Relaxed surfaces of SiTaAs (P4/nmm)

Miller indices refer to the conventional cell with roughly a = 3.5 Å, c = 7.9 Å. A slab's termination, or an adsorbate's site, needn't be the most stable one. Unless it was free, the lattice is the bulk crystal's, which may come from another functional.

A (001) slab (4 As, 4 Si and 4 Ta atoms), relaxed in r2SCAN:
12
Lattice="3.502 0 0 0 3.502 0 0 0 28.8657" pbc="T T F"
As 2.626 2.626 7.423
Ta 0.875 0.875 8.511
Si 2.626 0.875 10.496
Si 0.875 2.626 10.496
Ta 2.626 2.626 12.509
As 0.875 0.875 13.58
As 2.626 2.626 15.286
Ta 0.875 0.875 16.356
Si 2.626 0.875 18.37
Si 0.875 2.626 18.37
Ta 2.626 2.626 20.355
As 0.875 0.875 21.443

A (001) slab with H added as an adsorbate (16 As, 1 H, 16 Si and 16 Ta atoms), relaxed in r2SCAN with the first 24 atoms held:
49
Lattice="7.0039 0 0 0 7.0039 0 0 0 28.8657" pbc="T T F"
As 2.626 2.626 6.173
As 6.128 2.626 6.173
As 2.626 6.128 6.173
As 6.128 6.128 6.173
Ta 0.875 0.875 7.261
Ta 4.377 0.875 7.261
Ta 0.875 4.377 7.261
Ta 4.377 4.377 7.261
Si 2.626 0.875 9.246
Si 6.128 0.875 9.246
Si 0.875 2.626 9.246
Si 4.377 2.626 9.246
Si 2.626 4.377 9.246
Si 6.128 4.377 9.246
Si 0.875 6.128 9.246
Si 4.377 6.128 9.246
Ta 2.626 2.626 11.259
Ta 6.128 2.626 11.259
Ta 2.626 6.128 11.259
Ta 6.128 6.128 11.259
As 0.875 0.875 12.33
As 4.377 0.875 12.33
As 0.875 4.377 12.33
As 4.377 4.377 12.33
As 2.626 2.626 14.037
As 6.129 2.626 14.037
As 2.626 6.129 14.037
As 6.129 6.129 14.037
Ta 0.875 0.875 15.103
Ta 4.377 0.875 15.1
Ta 0.875 4.377 15.1
Ta 4.377 4.377 15.1
Si 2.63 0.875 17.12
Si 6.125 0.875 17.12
Si 0.875 2.63 17.12
Si 4.377 2.623 17.111
Si 2.623 4.377 17.111
Si 6.132 4.377 17.111
Si 0.875 6.125 17.12
Si 4.377 6.132 17.111
Ta 2.653 2.653 19.099
Ta 6.102 2.653 19.099
Ta 2.653 6.102 19.099
Ta 6.102 6.102 19.099
As 0.875 0.875 20.105
As 4.377 4.377 20.206
As 4.377 0.875 20.252
As 0.875 4.377 20.252
H 0.875 0.875 21.612

A (001) slab with H added as an adsorbate (16 As, 1 H, 16 Si and 16 Ta atoms), relaxed in r2SCAN with the first 24 atoms held:
49
Lattice="7.0039 0 0 0 7.0039 0 0 0 28.8657" pbc="T T F"
As 2.626 2.626 6.173
As 6.128 2.626 6.173
As 2.626 6.128 6.173
As 6.128 6.128 6.173
Ta 0.875 0.875 7.261
Ta 4.377 0.875 7.261
Ta 0.875 4.377 7.261
Ta 4.377 4.377 7.261
Si 2.626 0.875 9.246
Si 6.128 0.875 9.246
Si 0.875 2.626 9.246
Si 4.377 2.626 9.246
Si 2.626 4.377 9.246
Si 6.128 4.377 9.246
Si 0.875 6.128 9.246
Si 4.377 6.128 9.246
Ta 2.626 2.626 11.259
Ta 6.128 2.626 11.259
Ta 2.626 6.128 11.259
Ta 6.128 6.128 11.259
As 0.875 0.875 12.33
As 4.377 0.875 12.33
As 0.875 4.377 12.33
As 4.377 4.377 12.33
As 2.626 2.626 14.033
As 6.128 2.626 14.028
As 2.626 6.128 14.028
As 6.128 6.128 14.031
Ta 0.876 0.876 15.096
Ta 4.377 0.876 15.096
Ta 0.876 4.377 15.096
Ta 4.377 4.377 15.096
Si 2.626 0.87 17.117
Si 6.128 0.875 17.117
Si 0.87 2.626 17.117
Si 4.383 2.626 17.117
Si 2.626 4.383 17.117
Si 6.128 4.378 17.117
Si 0.875 6.128 17.117
Si 4.378 6.128 17.117
Ta 2.626 2.626 19.121
Ta 6.128 2.626 19.13
Ta 2.626 6.128 19.13
Ta 6.128 6.128 19.062
As 0.862 0.862 20.199
As 4.391 0.862 20.199
As 0.862 4.391 20.199
As 4.391 4.391 20.199
H 2.626 2.626 20.911

A (001) slab with S added as an adsorbate (16 As, 1 S, 16 Si and 16 Ta atoms), relaxed in r2SCAN with the first 24 atoms held:
49
Lattice="7.0039 0 0 0 7.0039 0 0 0 28.8657" pbc="T T F"
As 2.626 2.626 6.173
As 6.128 2.626 6.173
As 2.626 6.128 6.173
As 6.128 6.128 6.173
Ta 0.875 0.875 7.261
Ta 4.377 0.875 7.261
Ta 0.875 4.377 7.261
Ta 4.377 4.377 7.261
Si 2.626 0.875 9.246
Si 6.128 0.875 9.246
Si 0.875 2.626 9.246
Si 4.377 2.626 9.246
Si 2.626 4.377 9.246
Si 6.128 4.377 9.246
Si 0.875 6.128 9.246
Si 4.377 6.128 9.246
Ta 2.626 2.626 11.259
Ta 6.128 2.626 11.259
Ta 2.626 6.128 11.259
Ta 6.128 6.128 11.259
As 0.875 0.875 12.33
As 4.377 0.875 12.33
As 0.875 4.377 12.33
As 4.377 4.377 12.33
As 2.618 2.618 14.041
As 6.123 2.619 14.039
As 2.619 6.123 14.039
As 6.123 6.123 14.039
Ta 0.866 0.866 15.111
Ta 4.371 0.87 15.103
Ta 0.87 4.371 15.103
Ta 4.372 4.372 15.098
Si 2.623 0.868 17.121
Si 6.114 0.863 17.136
Si 0.868 2.623 17.121
Si 4.37 2.617 17.116
Si 2.617 4.37 17.116
Si 6.12 4.365 17.11
Si 0.863 6.114 17.136
Si 4.365 6.12 17.11
Ta 2.622 2.622 19.109
Ta 6.092 2.644 19.114
Ta 2.644 6.092 19.114
Ta 6.059 6.059 19.093
As 0.911 0.911 20.112
As 4.385 0.85 20.193
As 0.85 4.385 20.193
As 4.363 4.363 20.234
S 2.038 2.038 21.641

A (001) slab with S added as an adsorbate (16 As, 1 S, 16 Si and 16 Ta atoms), relaxed in r2SCAN with the first 24 atoms held:
49
Lattice="7.0039 0 0 0 7.0039 0 0 0 28.8657" pbc="T T F"
As 2.626 2.626 6.173
As 6.128 2.626 6.173
As 2.626 6.128 6.173
As 6.128 6.128 6.173
Ta 0.875 0.875 7.261
Ta 4.377 0.875 7.261
Ta 0.875 4.377 7.261
Ta 4.377 4.377 7.261
Si 2.626 0.875 9.246
Si 6.128 0.875 9.246
Si 0.875 2.626 9.246
Si 4.377 2.626 9.246
Si 2.626 4.377 9.246
Si 6.128 4.377 9.246
Si 0.875 6.128 9.246
Si 4.377 6.128 9.246
Ta 2.626 2.626 11.259
Ta 6.128 2.626 11.259
Ta 2.626 6.128 11.259
Ta 6.128 6.128 11.259
As 0.875 0.875 12.33
As 4.377 0.875 12.33
As 0.875 4.377 12.33
As 4.377 4.377 12.33
As 2.626 2.626 14.041
As 6.128 2.626 14.038
As 2.626 6.128 14.038
As 6.128 6.128 14.037
Ta 0.872 0.872 15.103
Ta 4.381 0.872 15.103
Ta 0.872 4.381 15.103
Ta 4.381 4.381 15.103
Si 2.626 0.866 17.105
Si 6.128 0.87 17.147
Si 0.866 2.626 17.105
Si 4.387 2.626 17.105
Si 2.626 4.387 17.105
Si 6.128 4.383 17.147
Si 0.87 6.128 17.147
Si 4.383 6.128 17.147
Ta 2.626 2.626 19.052
Ta 6.128 2.626 19.147
Ta 2.626 6.128 19.147
Ta 6.128 6.128 19.093
As 0.908 0.908 20.23
As 4.345 0.908 20.23
As 0.908 4.345 20.23
As 4.345 4.345 20.23
S 2.626 2.626 21.521

A (001) slab with S added as an adsorbate (16 As, 1 S, 16 Si and 16 Ta atoms), relaxed in r2SCAN with the first 24 atoms held:
49
Lattice="7.0039 0 0 0 7.0039 0 0 0 28.8657" pbc="T T F"
As 2.626 2.626 6.173
As 6.128 2.626 6.173
As 2.626 6.128 6.173
As 6.128 6.128 6.173
Ta 0.875 0.875 7.261
Ta 4.377 0.875 7.261
Ta 0.875 4.377 7.261
Ta 4.377 4.377 7.261
Si 2.626 0.875 9.246
Si 6.128 0.875 9.246
Si 0.875 2.626 9.246
Si 4.377 2.626 9.246
Si 2.626 4.377 9.246
Si 6.128 4.377 9.246
Si 0.875 6.128 9.246
Si 4.377 6.128 9.246
Ta 2.626 2.626 11.259
Ta 6.128 2.626 11.259
Ta 2.626 6.128 11.259
Ta 6.128 6.128 11.259
As 0.875 0.875 12.33
As 4.377 0.875 12.33
As 0.875 4.377 12.33
As 4.377 4.377 12.33
As 2.627 2.626 14.039
As 6.137 2.626 14.042
As 2.634 6.128 14.041
As 6.135 6.128 14.041
Ta 0.882 0.87 15.109
Ta 4.382 0.877 15.098
Ta 0.882 4.383 15.109
Ta 4.382 4.376 15.098
Si 2.636 0.871 17.126
Si 6.133 0.873 17.116
Si 0.88 2.626 17.114
Si 4.367 2.626 17.101
Si 2.636 4.382 17.126
Si 6.133 4.38 17.116
Si 4.387 6.128 17.116
Si 0.889 6.128 17.158
Ta 2.652 2.626 19.111
Ta 6.109 2.626 19.077
Ta 2.721 6.128 19.085
Ta 6.098 6.128 19.139
As 0.837 0.929 20.177
As 4.377 0.864 20.23
As 0.837 4.324 20.177
As 4.377 4.389 20.23
S 6.813 2.626 21.558
